Relaxed structures: Fm-3m Cu(100) on I-42m Ag2ZnSnS4(001)

5 cells of Cu(100) on 1 of Ag2ZnSnS4(001), with [031] along [100]; the film is strained by −3.4% and −3.4% in the plane and +4.1% along its normal. The learned potential PET-MAD placed the film on the substrate, for up to three pairs of terminations. DFT then relaxed up to 6 Å on each side of the interface, with the rest of the substrate held and the rest of the film rigid, and the same atoms of each slab alone.

The interface (8 Ag, 35 Cu, 16 S, 4 Sn and 4 Zn atoms), relaxed in r2SCAN+rVV10:
67
Lattice="5.4507 0 0 0 5.4507 0 0 0 48" pbc="T T F"
Ag 2.716 0.005 6.619
S 1.13 1.625 7.031
S 4.308 3.839 7.026
Zn 2.724 2.728 8.418
Sn 5.448 0.004 8.476
S 4.025 1.396 9.866
S 1.421 4.066 9.865
Ag 2.725 0 11.507
Ag 0 2.725 11.507
S 1.328 1.328 13.146
S 4.122 4.122 13.146
Zn 0 0 14.545
Sn 2.725 2.725 14.545
S 4.122 1.328 15.944
S 1.328 4.122 15.944
Ag 2.725 0 17.583
Ag 0 2.725 17.583
S 1.397 1.397 19.222
S 4.054 4.054 19.222
Sn 0 0 20.621
Zn 2.725 2.725 20.621
S 4.054 1.397 22.02
S 1.397 4.054 22.02
Ag 2.725 0 23.659
Ag 0 2.725 23.659
S 1.276 1.259 25.256
S 4.078 4.158 25.376
Zn 4.829 0.665 26.31
Sn 2.028 3.222 26.648
S 3.777 1.784 28.035
Ag 4.976 3.91 28.133
S 1.385 5.345 28.976
Cu 4.059 2.517 30.331
Cu 5.119 0.362 30.401
Cu 2.995 4.682 30.43
Cu 1.872 1.492 30.475
Cu 0.785 3.631 30.465
Cu 3.53 0.9 32.257
Cu 0.227 2.012 32.262
Cu 2.423 3.068 32.27
Cu 4.579 4.172 32.257
Cu 1.327 5.273 32.324
Cu 5.141 0.367 34.129
Cu 1.877 1.452 34.131
Cu 4.051 2.541 34.136
Cu 0.772 3.631 34.126
Cu 2.961 4.716 34.13
Cu 3.505 0.906 35.982
Cu 0.235 1.996 35.982
Cu 2.415 3.087 35.982
Cu 4.595 4.177 35.982
Cu 1.325 5.267 35.982
Cu 5.141 0.362 37.815
Cu 1.87 1.452 37.815
Cu 4.051 2.542 37.815
Cu 0.78 3.633 37.815
Cu 2.961 4.723 37.815
Cu 3.504 0.906 39.659
Cu 0.234 1.996 39.659
Cu 2.414 3.086 39.659
Cu 4.594 4.176 39.659
Cu 1.324 5.266 39.659
Cu 5.139 0.361 41.459
Cu 1.868 1.451 41.459
Cu 4.048 2.541 41.459
Cu 0.778 3.631 41.459
Cu 2.958 4.721 41.459

The slab of I-42m Ag2ZnSnS4(001) alone (8 Ag, 16 S, 4 Sn and 4 Zn atoms), relaxed in r2SCAN+rVV10:
32
Lattice="5.4507 0 0 0 5.4507 0 0 0 35.84" pbc="T T F"
Ag 2.716 0.005 6.955
S 1.13 1.625 7.367
S 4.308 3.839 7.362
Sn 5.448 0.004 8.812
Zn 2.724 2.728 8.753
S 4.025 1.396 10.202
S 1.421 4.066 10.201
Ag 2.725 0 11.843
Ag 0 2.725 11.843
S 1.328 1.328 13.482
S 4.122 4.122 13.482
Zn 0 0 14.881
Sn 2.725 2.725 14.881
S 4.122 1.328 16.28
S 1.328 4.122 16.28
Ag 2.725 0 17.919
Ag 0 2.725 17.919
S 1.397 1.397 19.558
S 4.054 4.054 19.558
Sn 0 0 20.957
Zn 2.725 2.725 20.957
S 4.054 1.397 22.356
S 1.397 4.054 22.356
Ag 2.725 0 23.995
Ag 0 2.725 23.995
S 1.294 1.326 25.636
S 4.144 4.107 25.638
Sn 2.718 2.716 27.024
Zn 5.445 5.441 27.083
S 3.861 1.104 28.471
S 1.59 4.342 28.47
Ag 5.446 2.728 28.885

The strained slab of Fm-3m Cu(100) alone (35 Cu atoms), relaxed in r2SCAN+rVV10:
35
Lattice="5.4507 0 0 0 5.4507 0 0 0 24" pbc="T T F"
Cu 5.124 0.372 6.46
Cu 1.854 1.462 6.46
Cu 4.034 2.553 6.46
Cu 0.764 3.643 6.46
Cu 2.944 4.733 6.46
Cu 3.489 0.917 8.278
Cu 0.219 2.007 8.278
Cu 2.399 3.098 8.278
Cu 4.579 4.188 8.278
Cu 1.309 5.278 8.278
Cu 5.124 0.372 10.141
Cu 1.854 1.462 10.141
Cu 4.034 2.553 10.141
Cu 0.764 3.643 10.141
Cu 2.944 4.733 10.141
Cu 3.489 0.917 12.002
Cu 0.219 2.007 12.002
Cu 2.399 3.097 12.002
Cu 4.579 4.188 12.002
Cu 1.309 5.278 12.002
Cu 5.125 0.373 13.834
Cu 1.854 1.463 13.834
Cu 4.035 2.553 13.834
Cu 0.764 3.643 13.834
Cu 2.945 4.734 13.834
Cu 3.488 0.916 15.679
Cu 0.217 2.007 15.679
Cu 2.398 3.097 15.679
Cu 4.578 4.187 15.679
Cu 1.308 5.277 15.679
Cu 5.123 0.371 17.478
Cu 1.852 1.462 17.478
Cu 4.032 2.552 17.478
Cu 0.762 3.642 17.478
Cu 2.942 4.732 17.478
